Relaxed structures from a DFT study of gaseous Et2S; name: diethyl sulfide

They can include metastable forms and fragments. An ion may have rearranged or come apart. Learned potentials proposed many of the starting structures.

The neutral form of the molecule with SMILES CCSCC (4 C, 10 H and 1 S atoms, singlet), relaxed in ωB97X-D3(BJ):
15
pbc="F F F"
C -0.937 -1.405 -1.009
C 0.3 -1.454 -0.121
S 0.108 -0.656 1.488
C -0.234 1.055 1.025
C 0.882 1.742 0.247
H -1.812 -1.822 -0.486
H -1.181 -0.373 -1.307
H -0.775 -1.985 -1.933
H 1.178 -1.036 -0.638
H 0.554 -2.496 0.131
H -1.189 1.106 0.479
H -0.4 1.56 1.99
H 0.639 2.804 0.076
H 1.834 1.686 0.796
H 1.033 1.276 -0.74

The cation of the molecule with SMILES CCSCC (4 C, 10 H and 1 S atoms, charge +1, doublet), relaxed in ωB97X-D3(BJ):
15
pbc="F F F"
C 2.724 -0.062 0.329
C 1.393 0.177 -0.373
S 0.013 -0.176 0.697
C -1.406 0.006 -0.364
C -2.71 -0.123 0.415
H 2.843 -1.115 0.621
H 2.83 0.572 1.222
H 3.539 0.192 -0.364
H 1.255 -0.446 -1.275
H 1.257 1.229 -0.688
H -1.292 -0.775 -1.14
H -1.294 0.98 -0.872
H -2.809 0.669 1.171
H -2.791 -1.102 0.909
H -3.551 -0.027 -0.287

The neutral form of the molecule with SMILES [CH2]SCC (3 C, 7 H and 1 S atoms, doublet), relaxed in ωB97X-D3(BJ):
11
pbc="F F F"
C 1.751 -0.71 -0.623
S 0.687 0.37 -1.388
C -0.349 0.897 -0.006
C -1.275 -0.198 0.507
H 2.444 -1.255 -1.248
H 1.878 -0.695 0.452
H 0.308 1.268 0.784
H -0.919 1.747 -0.385
H -0.701 -1.058 0.857
H -1.944 -0.54 -0.286
H -1.881 0.174 1.337

The cation of the molecule with SMILES [CH2]SCC (3 C, 7 H and 1 S atoms, charge +1, singlet), relaxed in ωB97X-D3(BJ):
11
pbc="F F F"
C 1.072 -0.82 -1.339
S 0.825 0.752 -1.218
C -0.256 1.04 0.206
C -0.707 -0.181 0.981
H 0.642 -1.549 -0.66
H 1.708 -1.163 -2.152
H 0.32 1.74 0.818
H -1.091 1.6 -0.225
H 0.133 -0.719 1.425
H -1.3 -0.861 0.366
H -1.345 0.16 1.798

The anion of the molecule with SMILES [CH2]SCC (3 C, 7 H and 1 S atoms, charge -1, singlet), relaxed in ωB97X-D3(BJ):
11
pbc="F F F"
C 2.131 -0.225 -0.326
S 0.794 -1.255 -0.683
C -0.692 -0.707 0.273
C -1.137 0.7 -0.096
H 2.508 -0.302 0.699
H 2.037 0.805 -0.682
H -0.45 -0.76 1.341
H -1.486 -1.439 0.068
H -0.285 1.381 0.007
H -1.953 1.067 0.541
H -1.467 0.736 -1.14

The neutral form of the molecule with SMILES CC[S] (2 C, 5 H and 1 S atoms, doublet), relaxed in ωB97X-D3(BJ):
8
pbc="F F F"
C -0.009 -0.743 -0.334
C -0.007 0.694 0.167
S 0.168 0.876 1.939
H -0.832 -1.305 0.111
H 0.923 -1.245 -0.067
H -0.118 -0.773 -1.423
H -0.929 1.219 -0.109
H 0.804 1.277 -0.285

The cation of the molecule with SMILES CC[S] (2 C, 5 H and 1 S atoms, charge +1, singlet), relaxed in ωB97X-D3(BJ):
8
pbc="F F F"
C 0.084 -0.99 -0.304
C -0.214 0.401 0.045
S 0.854 1.348 0.835
H -0.696 -1.626 0.135
H 1.072 -1.322 0.012
H -0.031 -1.1 -1.391
H -1.181 0.816 -0.232
H 0.112 2.472 0.899

The anion of the molecule with SMILES CC[S] (2 C, 5 H and 1 S atoms, charge -1, singlet), relaxed in ωB97X-D3(BJ):
8
pbc="F F F"
C -0.007 -0.722 -0.342
C -0.009 0.714 0.183
S 0.167 0.819 1.988
H -0.825 -1.287 0.115
H 0.926 -1.22 -0.062
H -0.117 -0.766 -1.438
H -0.942 1.198 -0.135
H 0.805 1.264 -0.309

The neutral form of the molecule with SMILES C[CH]SCC (4 C, 9 H and 1 S atoms, doublet), relaxed in ωB97X-D3(BJ):
14
pbc="F F F"
C 2.12 -0.361 1.426
C 1.068 0.109 0.475
S -0.498 0.474 1.069
C -1.4 0.783 -0.463
C -1.618 -0.467 -1.308
H 1.689 -1.005 2.211
H 2.894 -0.942 0.899
H 2.636 0.475 1.938
H 1.344 0.512 -0.505
H -0.86 1.561 -1.026
H -2.358 1.222 -0.147
H -2.173 -0.222 -2.228
H -0.655 -0.917 -1.594
H -2.189 -1.223 -0.747

The cation of the molecule with SMILES C[CH]SCC (4 C, 9 H and 1 S atoms, charge +1, singlet), relaxed in ωB97X-D3(BJ):
14
pbc="F F F"
C -2.401 -0.75 -0.821
C -0.979 -0.614 -0.449
S -0.063 0.631 -0.929
C 1.563 0.351 -0.184
C 1.643 0.92 1.229
H -2.999 -0.819 0.105
H -2.537 -1.715 -1.342
H -2.768 0.074 -1.447
H -0.521 -1.392 0.179
H 1.768 -0.729 -0.232
H 2.254 0.859 -0.874
H 0.963 0.395 1.915
H 2.67 0.794 1.602
H 1.406 1.994 1.248

The anion of the molecule with SMILES C[CH]SCC (4 C, 9 H and 1 S atoms, charge -1, singlet), relaxed in ωB97X-D3(BJ):
14
pbc="F F F"
C 1.793 0.395 1.097
C 0.853 -0.791 1.208
S -0.825 -0.429 1.335
C -1.383 0.438 -0.211
C -1.154 -0.395 -1.465
H 1.62 1.114 1.922
H 2.853 0.076 1.17
H 1.723 0.998 0.152
H 1.076 -1.607 0.497
H -0.853 1.404 -0.295
H -2.455 0.665 -0.067
H -1.376 0.16 -2.397
H -0.099 -0.718 -1.499
H -1.773 -1.308 -1.447

The neutral form of the molecule with SMILES [CH2]CSCC (4 C, 9 H and 1 S atoms, doublet), relaxed in ωB97X-D3(BJ):
14
pbc="F F F"
C 1.785 -0.141 1.015
C 1.443 0.721 -0.139
S 0.591 -0.186 -1.482
C -0.855 -0.83 -0.615
C -1.809 0.237 -0.09
H 2.55 -0.915 0.908
H 1.168 -0.146 1.917
H 2.345 1.106 -0.642
H 0.832 1.586 0.155
H -1.356 -1.463 -1.365
H -0.522 -1.499 0.193
H -1.334 0.854 0.689
H -2.135 0.906 -0.901
H -2.702 -0.229 0.358

The cation of the molecule with SMILES [CH2]CSCC (4 C, 9 H and 1 S atoms, charge +1, singlet), relaxed in ωB97X-D3(BJ):
14
pbc="F F F"
C 1.59 -0.135 0.76
C 1.398 0.899 -0.28
S 0.914 -0.771 -0.792
C -0.878 -0.941 -0.529
C -1.62 0.238 0.076
H 2.596 -0.516 0.961
H 0.892 -0.175 1.601
H 2.266 1.257 -0.844
H 0.572 1.606 -0.182
H -1.244 -1.179 -1.54
H -0.964 -1.855 0.078
H -1.247 0.512 1.074
H -1.602 1.119 -0.581
H -2.673 -0.057 0.198

The anion of the molecule with SMILES [CH2]CSCC (4 C, 9 H and 1 S atoms, charge -1, singlet), relaxed in ωB97X-D3(BJ):
14
pbc="F F F"
C -2.482 -0.547 -0.279
C -1.662 -1.097 0.621
S 1.139 0.819 1.984
C 1.729 0.139 0.408
C 1.429 1.036 -0.795
H -2.432 0.526 -0.499
H -3.225 -1.134 -0.834
H -0.913 -0.502 1.174
H -1.712 -2.173 0.835
H 2.82 -0.037 0.454
H 1.272 -0.854 0.222
H 0.342 1.189 -0.893
H 1.807 0.605 -1.746
H 1.887 2.029 -0.653
